Relaxed crystal structures

CsNiF6 (R-3), relaxed in r2SCAN+U:
{"group": "R-3", "cell": {"a": 7.476, "c": 7.829}, "sites": [["Ni", "3a", 0, 0, 0], ["Cs", "3b", 0, 0, 0.5], ["F", "18f", 0.1817, 0.2009, 0.1308]]}

CsNiF6 (P-1), relaxed in r2SCAN+U:
{"group": "P-1", "cell": {"a": 4.775, "b": 4.806, "c": 5.725, "alpha": 87.39, "beta": 84.75, "gamma": 80.72}, "sites": [["Cs", "1a", 0, 0, 0], ["Ni", "1h", 0.5, 0.5, 0.5], ["F", "2i", 0.0983, 0.6605, 0.4641], ["F", "2i", 0.4078, 0.3942, 0.801], ["F", "2i", 0.4644, 0.1419, 0.3717]]}

AgNiF6 (P-1), relaxed in r2SCAN+U:
{"group": "P-1", "cell": {"a": 4.852, "b": 4.963, "c": 5.281, "alpha": 63.67, "beta": 64.81, "gamma": 61.12}, "sites": [["Ag", "1a", 0, 0, 0], ["Ni", "1h", 0.5, 0.5, 0.5], ["F", "2i", 0.1171, 0.7297, 0.737], ["F", "2i", 0.2706, 0.5803, 0.2669], ["F", "2i", 0.4102, 0.1208, 0.7345]]}

NiAuF6 (R-3), relaxed in PBE+U:
{"group": "R-3", "cell": {"a": 5.202, "c": 14.085}, "sites": [["Ni", "3a", 0, 0, 0], ["Au", "3b", 0, 0, 0.5], ["F", "18f", 0.0014, 0.3608, 0.2507]]}
